Relaxed structures from a DFT study of TiCl4 adsorbed on hydroxylated hexagonal La2O3(0001), with 10.0 OH per nm²

They can include metastable forms and reference structures, such as a clean host or a free molecule. Learned potentials proposed many of the starting structures, and made any amorphous part.

A slab (Cl4H12La36O60Ti), relaxed in r2SCAN+rVV10 with the first 45 atoms held:
113
Lattice="11.7859 0 0 -5.893 10.2069 0 0 0 33" pbc="T T F"
O 1.963 1.134 5
O 5.891 1.134 5
O 9.82 1.134 5
O -0.001 4.536 5
O 3.927 4.536 5
O 7.856 4.536 5
O -1.966 7.938 5
O 1.963 7.938 5
O 5.891 7.938 5
La -0.001 2.267 5.603
La 3.928 2.267 5.603
La 7.856 2.267 5.603
La -1.965 5.67 5.603
La 1.963 5.67 5.603
La 5.892 5.67 5.603
La -3.93 9.072 5.603
La -0.001 9.072 5.603
La 3.928 9.072 5.603
O 3.926 0 7.106
O 7.855 0 7.106
O 11.784 0 7.106
O 1.962 3.402 7.106
O 5.891 3.402 7.106
O 9.82 3.402 7.106
O -0.002 6.805 7.106
O 3.926 6.805 7.106
O 7.855 6.805 7.106
La 1.96 1.131 8.585
La 5.888 1.131 8.585
La 9.817 1.131 8.585
La -0.005 4.533 8.585
La 3.924 4.533 8.585
La 7.853 4.533 8.585
La -1.969 7.936 8.585
La 1.96 7.936 8.585
La 5.888 7.936 8.585
O -0.004 2.265 9.241
O 3.924 2.265 9.241
O 7.853 2.265 9.241
O -1.968 5.668 9.241
O 1.96 5.668 9.241
O 5.889 5.668 9.241
O -3.933 9.07 9.241
O -0.004 9.07 9.241
O 3.924 9.07 9.241
O 5.897 1.038 11.027
O 1.891 1.181 11.039
O 5.883 7.938 10.963
O 9.883 1.161 11.059
O 3.99 4.584 11.083
O 7.796 4.571 11.083
O -1.929 7.89 11.117
O 1.929 7.887 11.144
O -0.023 4.566 11.273
La 3.919 2.227 11.666
La 7.863 2.228 11.683
La 5.901 5.783 11.73
La -3.97 9.101 11.741
La -0.008 9.055 11.657
La -0.004 2.25 11.788
La -2.083 5.649 11.8
La 2.041 5.618 11.754
La 3.977 9.088 11.757
O 5.881 2.812 13.183
O 5.917 9.842 13.242
O 2.57 3.248 13.322
O -4.036 7.261 13.274
O 8.119 0.179 13.444
O 3.685 0.262 13.394
O 9.154 3.201 13.396
O 4.024 7.257 13.385
H 5.893 3.7 13.633
O -0.013 8.659 14.02
O 1.696 5.814 14.121
O 5.886 5.213 14.194
O -1.759 5.794 14.176
O -0.021 2.364 14.276
La 5.852 0.794 14.638
La 5.957 7.864 14.716
La 2.026 1.387 14.775
La 9.738 1.353 14.798
La 3.716 4.614 14.847
La 2.041 7.968 14.874
La 8.014 4.583 14.981
La -2.05 7.954 15.006
La -0.019 4.612 15.183
O 7.5 2.237 15.742
O 4.235 2.285 15.672
O 4.106 9.303 15.794
O -4.141 9.433 15.839
O -3.776 6.636 16.217
O 1.852 3.497 16.291
O 0.003 6.859 16.269
O -1.865 3.475 16.382
O 3.46 6.51 16.495
O -1.177 9.719 16.531
H 4.359 2.474 16.61
H 7.468 2.144 16.701
H 4.193 9.166 16.747
H -4.228 9.161 16.76
O 1.292 9.652 16.775
H 0.289 9.571 16.945
H 7.642 6.686 17.107
H -1.736 10.198 17.147
H 2.09 3.599 17.222
H 0.075 7.053 17.209
H 9.778 3.42 17.331
Cl 5.595 4.608 17.501
H 1.767 9.366 17.575
Ti 4.004 6.381 18.09
Cl 5.871 7.81 18.225
Cl 2.748 8.084 19.074
Cl 2.786 4.778 19.171

A slab (Cl4H12La36O60Ti), relaxed in r2SCAN+rVV10 with the first 45 atoms held:
113
Lattice="11.7859 0 0 -5.893 10.2069 0 0 0 33" pbc="T T F"
O 1.963 1.134 5
O 5.891 1.134 5
O 9.82 1.134 5
O -0.001 4.536 5
O 3.927 4.536 5
O 7.856 4.536 5
O -1.966 7.938 5
O 1.963 7.938 5
O 5.891 7.938 5
La -0.001 2.267 5.603
La 3.928 2.267 5.603
La 7.856 2.267 5.603
La -1.965 5.67 5.603
La 1.963 5.67 5.603
La 5.892 5.67 5.603
La -3.93 9.072 5.603
La -0.001 9.072 5.603
La 3.928 9.072 5.603
O 3.926 0 7.106
O 7.855 0 7.106
O 11.784 0 7.106
O 1.962 3.402 7.106
O 5.891 3.402 7.106
O 9.82 3.402 7.106
O -0.002 6.805 7.106
O 3.926 6.805 7.106
O 7.855 6.805 7.106
La 1.96 1.131 8.585
La 5.888 1.131 8.585
La 9.817 1.131 8.585
La -0.005 4.533 8.585
La 3.924 4.533 8.585
La 7.853 4.533 8.585
La -1.969 7.936 8.585
La 1.96 7.936 8.585
La 5.888 7.936 8.585
O -0.004 2.265 9.241
O 3.924 2.265 9.241
O 7.853 2.265 9.241
O -1.968 5.668 9.241
O 1.96 5.668 9.241
O 5.889 5.668 9.241
O -3.933 9.07 9.241
O -0.004 9.07 9.241
O 3.924 9.07 9.241
O 1.941 1.146 10.948
O 5.889 1.071 11.011
O 9.86 1.132 10.975
O 5.879 7.966 10.986
O -1.927 7.913 11.076
O 1.93 7.934 11.121
O 3.941 4.549 11.219
O 7.823 4.54 11.212
O -0.016 4.581 11.167
La 3.876 2.19 11.685
La 7.909 2.179 11.698
La -2.02 5.685 11.695
La 1.988 5.671 11.708
La -3.961 9.099 11.748
La -0.024 9.098 11.681
La 0.01 2.204 11.754
La 5.886 5.802 11.756
La 3.968 9.113 11.766
O 5.899 2.776 13.145
O 0.201 0.105 13.156
O 3.686 0.158 13.271
O 1.984 3.036 13.341
O -4.088 7.124 13.283
O 4.057 7.223 13.3
O 8.124 0.207 13.371
O 9.671 2.999 13.398
H 5.871 3.615 13.667
O -1.648 5.798 14.047
O -0.001 8.602 14.023
O 1.676 5.782 14.062
O 5.836 5.153 14.221
La 5.836 0.747 14.724
La 3.646 4.597 14.728
La 8.101 4.627 14.659
La 1.982 1.092 14.75
La 5.908 7.568 14.877
La 2.068 7.927 14.921
La 9.507 1.286 15.033
La -0.043 4.506 15.037
La -1.972 7.878 15.082
O 4.056 2.31 15.447
O 7.326 2.498 15.614
O -0.036 2.022 15.715
O 4.338 9.27 15.668
O -4.146 9.113 15.754
O 7.882 6.408 16.223
O 3.873 6.528 16.159
O 0.005 6.712 16.235
O -2.124 3.799 16.294
O 1.728 9.977 16.278
H 4.126 2.354 16.415
O -1.318 9.8 16.408
O 1.96 4.076 16.504
H 7.377 2.537 16.577
H 4.069 9.131 16.584
H 0.03 2.099 16.68
H -4.117 9.207 16.714
H 4.094 0.025 17.124
H 3.746 6.351 17.102
H 1.23 9.939 17.102
H -1.924 3.817 17.237
H 7.915 6.208 17.163
H 0.154 6.686 17.189
Cl 2.27 1.345 18.038
Cl 4.519 3.734 18.242
Ti 2.167 3.782 18.151
Cl -0.048 3.485 18.815
Cl 2.179 5.917 19.015

A slab (Cl4H12La36O60Ti), relaxed in r2SCAN+rVV10 with the first 45 atoms held:
113
Lattice="11.7859 0 0 -5.893 10.2069 0 0 0 33" pbc="T T F"
O 1.963 1.134 5
O 5.891 1.134 5
O 9.82 1.134 5
O -0.001 4.536 5
O 3.927 4.536 5
O 7.856 4.536 5
O -1.966 7.938 5
O 1.963 7.938 5
O 5.891 7.938 5
La -0.001 2.267 5.603
La 3.928 2.267 5.603
La 7.856 2.267 5.603
La -1.965 5.67 5.603
La 1.963 5.67 5.603
La 5.892 5.67 5.603
La -3.93 9.072 5.603
La -0.001 9.072 5.603
La 3.928 9.072 5.603
O 3.926 0 7.106
O 7.855 0 7.106
O 11.784 0 7.106
O 1.962 3.402 7.106
O 5.891 3.402 7.106
O 9.82 3.402 7.106
O -0.002 6.805 7.106
O 3.926 6.805 7.106
O 7.855 6.805 7.106
La 1.96 1.131 8.585
La 5.888 1.131 8.585
La 9.817 1.131 8.585
La -0.005 4.533 8.585
La 3.924 4.533 8.585
La 7.853 4.533 8.585
La -1.969 7.936 8.585
La 1.96 7.936 8.585
La 5.888 7.936 8.585
O -0.004 2.265 9.241
O 3.924 2.265 9.241
O 7.853 2.265 9.241
O -1.968 5.668 9.241
O 1.96 5.668 9.241
O 5.889 5.668 9.241
O -3.933 9.07 9.241
O -0.004 9.07 9.241
O 3.924 9.07 9.241
O 5.901 1.028 11.037
O 1.884 1.165 11.049
O 9.881 1.161 11.034
O 5.896 7.947 10.962
O 3.995 4.572 11.076
O 7.799 4.559 11.092
O -1.95 7.907 11.133
O 1.914 7.891 11.13
O -0.009 4.575 11.236
La 3.912 2.22 11.679
La 7.875 2.218 11.665
La 2.058 5.631 11.745
La 5.895 5.787 11.73
La -0.011 9.05 11.664
La -0.013 2.267 11.779
La -2.064 5.644 11.754
La -3.995 9.1 11.761
La 3.972 9.086 11.77
O 5.909 2.807 13.185
O 9.277 3.17 13.308
O 2.564 3.257 13.315
O -4.071 7.207 13.27
O 4.054 7.184 13.296
O 5.783 9.86 13.298
O 3.678 0.268 13.421
O 8.195 0.138 13.501
H 5.904 3.687 13.654
O 0.005 8.697 14.042
O -1.71 5.817 14.122
O 1.682 5.881 14.109
O 5.916 5.18 14.232
O 0.049 2.41 14.255
La 5.875 0.822 14.662
La 2.043 1.411 14.831
La 9.842 1.376 14.757
La 3.717 4.667 14.826
La 5.927 7.75 14.755
La 8.097 4.584 14.859
La 2.054 7.973 14.928
La -2.055 7.97 14.955
La 0.009 4.644 15.173
O -4.092 9.33 15.64
O 7.549 2.277 15.688
O 4.292 2.367 15.715
O 7.954 6.562 16.194
O 3.924 6.651 16.151
O 4.157 9.441 16.203
O -1.884 3.598 16.296
O 1.955 3.68 16.336
O 0.034 6.889 16.268
H 7.733 2.183 16.632
H -4.232 9.231 16.593
O -1.284 9.723 16.566
H 4.246 2.373 16.676
O 1.151 9.663 16.677
H 0.135 9.596 16.89
H 7.777 6.731 17.124
H 3.878 6.812 17.102
H 9.835 3.265 17.198
H 0.065 7.137 17.197
H 1.919 3.506 17.28
H -1.837 10.073 17.268
H 1.614 10.07 17.425
Cl 0.225 1.246 17.511
Ti 4.516 9.684 17.843
Cl 6.304 8.287 18.333
Cl 8.953 1.233 18.487
Cl 3.103 8.21 18.909

A slab (Cl4H12La36O60Ti), relaxed in r2SCAN+rVV10 with the first 45 atoms held:
113
Lattice="11.7859 0 0 -5.893 10.2069 0 0 0 33" pbc="T T F"
O 1.963 1.134 5
O 5.891 1.134 5
O 9.82 1.134 5
O -0.001 4.536 5
O 3.927 4.536 5
O 7.856 4.536 5
O -1.966 7.938 5
O 1.963 7.938 5
O 5.891 7.938 5
La -0.001 2.267 5.603
La 3.928 2.267 5.603
La 7.856 2.267 5.603
La -1.965 5.67 5.603
La 1.963 5.67 5.603
La 5.892 5.67 5.603
La -3.93 9.072 5.603
La -0.001 9.072 5.603
La 3.928 9.072 5.603
O 3.926 0 7.106
O 7.855 0 7.106
O 11.784 0 7.106
O 1.962 3.402 7.106
O 5.891 3.402 7.106
O 9.82 3.402 7.106
O -0.002 6.805 7.106
O 3.926 6.805 7.106
O 7.855 6.805 7.106
La 1.96 1.131 8.585
La 5.888 1.131 8.585
La 9.817 1.131 8.585
La -0.005 4.533 8.585
La 3.924 4.533 8.585
La 7.853 4.533 8.585
La -1.969 7.936 8.585
La 1.96 7.936 8.585
La 5.888 7.936 8.585
O -0.004 2.265 9.241
O 3.924 2.265 9.241
O 7.853 2.265 9.241
O -1.968 5.668 9.241
O 1.96 5.668 9.241
O 5.889 5.668 9.241
O -3.933 9.07 9.241
O -0.004 9.07 9.241
O 3.924 9.07 9.241
O 5.894 7.932 10.941
O 5.904 1.044 11.013
O 1.899 1.191 11.03
O 9.877 1.175 11.027
O 4.007 4.563 11.071
O 7.809 4.565 11.103
O -1.956 7.896 11.149
O 1.886 7.877 11.139
O -0.016 4.567 11.334
La 3.935 2.22 11.7
La 7.869 2.218 11.685
La 5.889 5.783 11.732
La -4.009 9.128 11.722
La -0.025 9.071 11.679
La 3.954 9.086 11.695
La 0.002 2.233 11.791
La -2.07 5.64 11.797
La 2.076 5.625 11.769
O 5.956 2.733 13.24
O 4.026 7.126 13.212
O 5.695 9.848 13.197
O -4.062 7.352 13.314
O 8.157 0.079 13.419
O 3.624 0.215 13.371
O 9.271 3.195 13.362
O 2.624 3.284 13.357
H 5.906 3.615 13.682
O -0.075 8.603 14.042
O 5.974 5.205 14.213
O -1.81 5.801 14.233
O 1.63 5.889 14.152
O 0.137 2.333 14.279
La 9.897 1.277 14.725
La 5.828 7.837 14.706
La 2.145 8.062 14.745
La 5.918 0.724 14.835
La -2.218 8.066 14.808
La 2.233 1.415 14.922
La 3.749 4.719 14.869
La -0.006 4.536 15.039
La 8.065 4.477 14.961
O 4.454 2.547 15.693
O -4.437 9.437 15.718
O 7.692 2.067 15.773
O 4.1 9.4 15.86
O 3.756 6.693 16.161
O -1.798 10.108 16.201
O -1.762 3.428 16.303
O 1.893 3.615 16.349
O -3.833 6.68 16.324
H 4.429 2.425 16.649
H -4.186 9.32 16.646
O 1.016 9.282 16.558
H 7.727 2.219 16.724
O -0.427 7.086 16.67
H 0.093 7.942 16.813
H 4.195 9.088 16.766
H 4.043 6.786 17.078
H -1.731 9.861 17.129
H -1.921 3.534 17.249
H 2.029 3.646 17.3
H 1.518 9.589 17.317
H -0.813 6.844 17.526
Cl 6.496 4.479 17.728
Ti 7.699 6.549 17.997
Cl 5.683 7.616 18.453
Cl -2.999 8.491 18.705
Cl -2.316 5.327 18.869

A slab (Cl4H12La36O60Ti), relaxed in r2SCAN+rVV10 with the first 45 atoms held:
113
Lattice="11.7859 0 0 -5.893 10.2069 0 0 0 33" pbc="T T F"
O 1.963 1.134 5
O 5.891 1.134 5
O 9.82 1.134 5
O -0.001 4.536 5
O 3.927 4.536 5
O 7.856 4.536 5
O -1.966 7.938 5
O 1.963 7.938 5
O 5.891 7.938 5
La -0.001 2.267 5.603
La 3.928 2.267 5.603
La 7.856 2.267 5.603
La -1.965 5.67 5.603
La 1.963 5.67 5.603
La 5.892 5.67 5.603
La -3.93 9.072 5.603
La -0.001 9.072 5.603
La 3.928 9.072 5.603
O 3.926 0 7.106
O 7.855 0 7.106
O 11.784 0 7.106
O 1.962 3.402 7.106
O 5.891 3.402 7.106
O 9.82 3.402 7.106
O -0.002 6.805 7.106
O 3.926 6.805 7.106
O 7.855 6.805 7.106
La 1.96 1.131 8.585
La 5.888 1.131 8.585
La 9.817 1.131 8.585
La -0.005 4.533 8.585
La 3.924 4.533 8.585
La 7.853 4.533 8.585
La -1.969 7.936 8.585
La 1.96 7.936 8.585
La 5.888 7.936 8.585
O -0.004 2.265 9.241
O 3.924 2.265 9.241
O 7.853 2.265 9.241
O -1.968 5.668 9.241
O 1.96 5.668 9.241
O 5.889 5.668 9.241
O -3.933 9.07 9.241
O -0.004 9.07 9.241
O 3.924 9.07 9.241
O 5.872 1.049 11.033
O 9.873 1.178 11.041
O 5.892 7.932 10.959
O 1.882 1.16 11.053
O 3.959 4.568 11.116
O 7.784 4.574 11.069
O -1.893 7.863 11.089
O 1.951 7.922 11.127
O 0.009 4.569 11.274
La 3.887 2.212 11.695
La 7.848 2.235 11.688
La 5.885 5.775 11.721
La -3.926 9.046 11.714
La -0.008 9.064 11.659
La 4.005 9.109 11.748
La -0.027 2.258 11.776
La -2.069 5.634 11.777
La 2.055 5.673 11.777
O 5.784 2.803 13.231
O -5.669 9.86 13.205
O -3.951 7.101 13.276
O 4.048 7.281 13.27
O 3.69 0.093 13.366
O 8.091 0.31 13.427
O 2.527 3.134 13.44
O 9.135 3.266 13.361
H 5.915 3.685 13.666
O 0.093 8.629 14.013
O 5.875 5.213 14.207
O -1.559 5.843 14.151
O 1.804 5.776 14.174
O -0.15 2.381 14.287
La 5.976 0.751 14.639
La 1.768 1.104 14.574
La 5.945 7.752 14.734
La 3.773 4.535 14.895
La 8.092 4.749 14.859
La 2.162 7.971 14.941
La 9.57 1.469 14.972
La -1.956 7.994 14.981
La 0.052 4.586 15.166
O 4.432 9.462 15.641
O 7.261 2.571 15.696
O -4.094 9.223 15.755
O 3.473 2.2 16.208
O 3.962 6.698 16.172
O -1.936 3.639 16.35
O -3.761 6.589 16.334
O 0.101 6.907 16.334
O 1.755 10.021 16.281
H 3.904 1.282 16.378
O -1.335 10.082 16.387
H 4.175 9.305 16.557
H 7.188 2.537 16.657
H -4.074 9.343 16.711
O 2.079 4.338 16.796
H 4.182 6.418 17.069
H 1.362 10.06 17.158
H -1.971 3.601 17.31
H 2.015 5.14 17.331
H -3.854 6.71 17.283
H 0.079 7.045 17.286
H -1.271 10.014 17.347
Cl 0.776 1.699 17.487
Ti 2.854 2.886 17.935
Cl 4.927 4.142 17.885
Cl 3.728 1.154 19.132
Cl 2.048 4.046 19.717

A slab (H12La36O60), relaxed in r2SCAN+rVV10 with the first 45 atoms held:
108
Lattice="11.7859 0 0 -5.893 10.2069 0 0 0 29" pbc="T T F"
O 1.963 1.134 5
O 5.891 1.134 5
O 9.82 1.134 5
O -0.001 4.536 5
O 3.927 4.536 5
O 7.856 4.536 5
O -1.966 7.938 5
O 1.963 7.938 5
O 5.891 7.938 5
La -0.001 2.267 5.603
La 3.928 2.267 5.603
La 7.856 2.267 5.603
La -1.965 5.67 5.603
La 1.963 5.67 5.603
La 5.892 5.67 5.603
La -3.93 9.072 5.603
La -0.001 9.072 5.603
La 3.928 9.072 5.603
O 3.926 0 7.106
O 7.855 0 7.106
O 11.784 0 7.106
O 1.962 3.402 7.106
O 5.891 3.402 7.106
O 9.82 3.402 7.106
O -0.002 6.805 7.106
O 3.926 6.805 7.106
O 7.855 6.805 7.106
La 1.96 1.131 8.585
La 5.888 1.131 8.585
La 9.817 1.131 8.585
La -0.005 4.533 8.585
La 3.924 4.533 8.585
La 7.853 4.533 8.585
La -1.969 7.936 8.585
La 1.96 7.936 8.585
La 5.888 7.936 8.585
O -0.004 2.265 9.241
O 3.924 2.265 9.241
O 7.853 2.265 9.241
O -1.968 5.668 9.241
O 1.96 5.668 9.241
O 5.889 5.668 9.241
O -3.933 9.07 9.241
O -0.004 9.07 9.241
O 3.924 9.07 9.241
O 5.909 7.952 10.945
O 5.883 1.034 11.039
O 9.872 1.163 11.033
O 1.887 1.169 11.077
O 3.996 4.546 11.052
O 7.803 4.564 11.089
O -1.948 7.904 11.137
O 1.909 7.898 11.107
O 0.003 4.573 11.28
La 3.916 2.239 11.687
La 7.861 2.225 11.666
La -2.059 5.636 11.738
La 5.867 5.791 11.742
La -0.003 9.051 11.672
La 3.965 9.064 11.736
La -0.029 2.26 11.769
La 2.107 5.654 11.781
La -4.001 9.088 11.752
O 4.089 7.057 13.075
O 5.909 2.785 13.224
O 9.257 3.203 13.322
O -4.047 7.237 13.331
O 5.768 9.852 13.269
O 8.089 0.215 13.434
O 2.613 3.258 13.387
O 3.657 0.208 13.46
H 5.877 3.671 13.683
O -1.715 5.821 14.126
O 1.693 5.868 14.15
O -0.047 8.678 14.054
O 0.015 2.373 14.276
O 5.921 5.157 14.266
La 5.93 0.785 14.647
La 9.799 1.305 14.732
La 2.041 1.385 14.753
La 8.094 4.604 14.843
La 5.812 7.786 14.767
La -2.117 7.959 14.888
La 3.72 4.784 14.957
La 0.007 4.608 15.101
La 2.028 7.965 15.074
O 7.538 2.317 15.722
O -4.182 9.387 15.806
O 4.202 1.861 16.044
O 3.893 6.765 15.975
O 4.123 9.483 15.973
O 7.919 6.58 16.271
O -0.022 6.821 16.308
O -1.815 3.514 16.359
O 1.946 3.545 16.382
O 1.08 9.737 16.591
H 7.576 2.221 16.678
H 4.103 8.813 16.67
H -4.062 9.149 16.73
H 3.94 2.377 16.812
H 4.199 0.183 16.883
O -1.436 9.447 16.953
H -0.431 9.482 17.035
H 7.927 6.637 17.23
H -0.075 7.077 17.232
H 1.73 10.106 17.194
H 9.776 3.449 17.297
H 1.862 3.554 17.339
